Relaxed surfaces of Ti5Te4 (I4/m)

Miller indices refer to the conventional cell with roughly a = 10.2 Å, c = 3.8 Å. A slab's termination, or an adsorbate's site, needn't be the most stable one. Unless it was free, the lattice is the bulk crystal's, which may come from another functional.

A (110) slab (16 Te and 20 Ti atoms), relaxed in r2SCAN:
36
Lattice="7.8635 0 0 1.9441 7.3337 0 0 0 26.8261" pbc="T T F"
Te 1.933 1.275 7.316
Te 5.864 1.275 7.316
Ti 1.92 6.684 7.955
Ti 5.851 6.684 7.955
Te 3.876 4.673 8.249
Te 7.808 4.673 8.249
Ti 3.874 2.008 9.247
Ti 7.806 2.008 9.247
Ti 3.88 7.139 9.831
Ti 7.812 7.139 9.831
Ti 1.893 4.925 10.319
Ti 5.825 4.925 10.319
Te 1.896 2.279 11.289
Te 5.827 2.279 11.289
Ti 3.862 0.288 11.824
Ti 7.794 0.288 11.824
Te 3.845 5.58 12.253
Te 7.777 5.58 12.253
Te 3.84 1.159 14.573
Te 7.772 1.159 14.573
Ti 3.823 6.451 15.002
Ti 7.755 6.451 15.002
Te 1.858 4.46 15.537
Te 5.789 4.46 15.537
Ti 1.86 1.814 16.507
Ti 5.792 1.814 16.507
Ti 5.749 6.934 16.995
Ti 9.68 6.934 16.995
Ti 3.811 4.731 17.579
Ti 7.743 4.731 17.579
Te 3.809 2.066 18.577
Te 7.741 2.066 18.577
Ti 1.834 0.055 18.871
Ti 5.765 0.055 18.871
Te 1.821 5.464 19.51
Te 5.752 5.464 19.51

A (110) slab with H added as an adsorbate (1 H, 16 Te and 20 Ti atoms, net moment 0.2 μB), relaxed in r2SCAN with the first 18 atoms held:
37
Lattice="1.9441 7.3337 0 -7.8635 0 0 0 0 26.8261" pbc="T T F"
Te -5.931 1.275 6.066
Te -1.999 1.275 6.066
Ti -5.944 6.684 6.705
Ti -2.012 6.684 6.705
Te -3.988 4.673 6.999
Te -0.056 4.673 6.999
Ti -3.99 2.008 7.997
Ti -0.058 2.008 7.997
Ti -3.983 7.139 8.581
Ti -0.051 7.139 8.581
Ti -5.97 4.925 9.069
Ti -2.039 4.925 9.069
Te -5.968 2.279 10.039
Te -2.036 2.279 10.039
Ti -4.002 0.288 10.574
Ti -0.07 0.288 10.574
Te -4.018 5.58 11.003
Te -0.087 5.58 11.003
Te -4.021 1.155 13.323
Te -0.089 1.165 13.323
Ti -4.042 6.458 13.745
Ti -0.097 6.459 13.764
Te -6 4.445 14.261
Te -2.072 4.447 14.258
Ti -6 1.822 15.251
Ti -2.069 1.826 15.256
Ti -5.994 6.92 15.728
Ti -2.124 6.911 15.727
Ti -4.057 4.616 16.291
Ti -0.135 4.63 16.295
Te -4.05 2.012 17.315
Te -0.13 2.017 17.312
Ti -0.148 7.323 17.572
Ti -6.022 0.032 17.745
Te -6.043 5.374 18.179
Te -2.11 5.376 18.184
H -6.036 0.369 19.462

A (110) slab with N added as an adsorbate (1 N, 16 Te and 20 Ti atoms, net moment 0.5 μB), relaxed in r2SCAN with the first 18 atoms held:
37
Lattice="1.9441 7.3337 0 -7.8635 0 0 0 0 26.8261" pbc="T T F"
Te -5.931 1.275 6.066
Te -1.999 1.275 6.066
Ti -5.944 6.684 6.705
Ti -2.012 6.684 6.705
Te -3.988 4.673 6.999
Te -0.056 4.673 6.999
Ti -3.99 2.008 7.997
Ti -0.058 2.008 7.997
Ti -3.983 7.139 8.581
Ti -0.051 7.139 8.581
Ti -5.97 4.925 9.069
Ti -2.039 4.925 9.069
Te -5.968 2.279 10.039
Te -2.036 2.279 10.039
Ti -4.002 0.288 10.574
Ti -0.07 0.288 10.574
Te -4.018 5.58 11.003
Te -0.087 5.58 11.003
Te -4.016 1.179 13.292
Te -0.068 1.153 13.375
Ti -4.007 6.47 13.736
Ti -0.127 6.475 13.759
Te -2.091 4.492 14.252
Te -5.977 4.53 14.361
Ti -5.889 1.729 15.289
Ti -2.11 1.71 15.268
Ti -2.087 7.018 15.781
Ti -5.934 6.994 15.909
Ti -0.238 5.045 16.278
Ti -3.897 4.922 16.362
Te -0.1 2.408 17.182
Te -3.945 2.177 17.423
Ti -1.905 0.186 17.826
Ti -5.994 0.269 17.834
N -5.934 7.222 18.122
Te -6.048 5.119 18.265
Te -2.067 5.729 18.438

A (110) slab with H added as an adsorbate (1 H, 16 Te and 20 Ti atoms, net moment 2.7 μB), relaxed in r2SCAN with the first 18 atoms held:
37
Lattice="1.9441 7.3337 0 -7.8635 0 0 0 0 26.8261" pbc="T T F"
Te -5.931 1.275 6.066
Te -1.999 1.275 6.066
Ti -5.944 6.684 6.705
Ti -2.012 6.684 6.705
Te -3.988 4.673 6.999
Te -0.056 4.673 6.999
Ti -3.99 2.008 7.997
Ti -0.058 2.008 7.997
Ti -3.983 7.139 8.581
Ti -0.051 7.139 8.581
Ti -5.97 4.925 9.069
Ti -2.039 4.925 9.069
Te -5.968 2.279 10.039
Te -2.036 2.279 10.039
Ti -4.002 0.288 10.574
Ti -0.07 0.288 10.574
Te -4.018 5.58 11.003
Te -0.087 5.58 11.003
Te -3.997 1.161 13.341
Te -0.104 1.175 13.313
Ti -0.083 6.449 13.735
Ti -4.034 6.472 13.781
Te -6.023 4.458 14.296
Te -2.052 4.486 14.3
Ti -6.01 1.735 15.259
Ti -2.035 1.852 15.27
Ti 1.825 6.956 15.732
Ti -2.052 6.961 15.791
Ti -4.035 4.852 16.309
Ti -0.145 4.717 16.359
Te -4.037 2.14 17.311
Te -0.118 2.065 17.361
Ti -5.943 0.091 17.655
Ti -2.209 0.135 17.889
Te -6.051 5.543 18.248
Te -2.102 5.439 18.29
H -2.414 0.53 19.566

A (110) slab (16 Te and 20 Ti atoms, net moment 1.6 μB), relaxed in r2SCAN with the first 18 atoms held:
36
Lattice="1.9441 7.3337 0 -7.8635 0 0 0 0 26.8261" pbc="T T F"
Te -5.931 1.275 6.066
Te -1.999 1.275 6.066
Ti -5.944 6.684 6.705
Ti -2.012 6.684 6.705
Te -3.988 4.673 6.999
Te -0.056 4.673 6.999
Ti -3.99 2.008 7.997
Ti -0.058 2.008 7.997
Ti -3.983 7.139 8.581
Ti -0.051 7.139 8.581
Ti -5.97 4.925 9.069
Ti -2.039 4.925 9.069
Te -5.968 2.279 10.039
Te -2.036 2.279 10.039
Ti -4.002 0.288 10.574
Ti -0.07 0.288 10.574
Te -4.018 5.58 11.003
Te -0.087 5.58 11.003
Te -4.001 1.141 13.335
Te -0.103 1.177 13.317
Ti -0.071 6.44 13.738
Ti -4.064 6.465 13.773
Te -6.019 4.454 14.322
Te -2.061 4.488 14.291
Ti -5.999 1.737 15.269
Ti -2.048 1.853 15.266
Ti -2.082 6.951 15.777
Ti 1.832 6.967 15.751
Ti -4.022 4.836 16.335
Ti -0.165 4.751 16.369
Te -4.026 2.115 17.338
Te -0.116 2.084 17.346
Ti -5.98 0.099 17.658
Ti -2.112 0.079 17.671
Te -6.026 5.505 18.266
Te -2.098 5.489 18.312
